Relaxed crystal structures

Na2ZnSnS4 (I-4), relaxed in r2SCAN:
{"group": "I-4", "cell": {"a": 6.412, "c": 9.561}, "sites": [["Na", "2a", 0, 0, 0], ["Na", "2c", 0, 0.5, 0.25], ["Zn", "2b", 0, 0, 0.5], ["Sn", "2d", 0, 0.5, 0.75], ["S", "8g", 0.1981, 0.2499, 0.618]]}

MgCd2ZnSe4 (I-4), relaxed in r2SCAN:
{"group": "I-4", "cell": {"a": 5.973, "c": 11.894}, "sites": [["Mg", "2a", 0, 0, 0], ["Cd", "2b", 0, 0, 0.5], ["Cd", "2c", 0, 0.5, 0.25], ["Zn", "2d", 0, 0.5, 0.75], ["Se", "8g", 0.2297, 0.2579, 0.8717]]}

Li2ZnGeTe4 (I-4), relaxed in r2SCAN:
{"group": "I-4", "cell": {"a": 6.392, "c": 11.732}, "sites": [["Li", "2a", 0, 0, 0], ["Li", "2c", 0, 0.5, 0.25], ["Zn", "2b", 0, 0, 0.5], ["Ge", "2d", 0, 0.5, 0.75], ["Te", "8g", 0.2304, 0.258, 0.6232]]}

Na2ZnSiSe4 (I-4), relaxed in r2SCAN:
{"group": "I-4", "cell": {"a": 6.621, "c": 9.35}, "sites": [["Na", "2a", 0, 0, 0], ["Na", "2c", 0, 0.5, 0.25], ["Zn", "2b", 0, 0, 0.5], ["Si", "2d", 0, 0.5, 0.75], ["Se", "8g", 0.1834, 0.2698, 0.6234]]}

Li2ZnSnS4 (I-4), relaxed in r2SCAN:
{"group": "I-4", "cell": {"a": 5.632, "c": 10.763}, "sites": [["Li", "2a", 0, 0, 0], ["Li", "2c", 0, 0.5, 0.25], ["Zn", "2b", 0, 0, 0.5], ["Sn", "2d", 0, 0.5, 0.75], ["S", "8g", 0.2409, 0.2463, 0.6213]]}
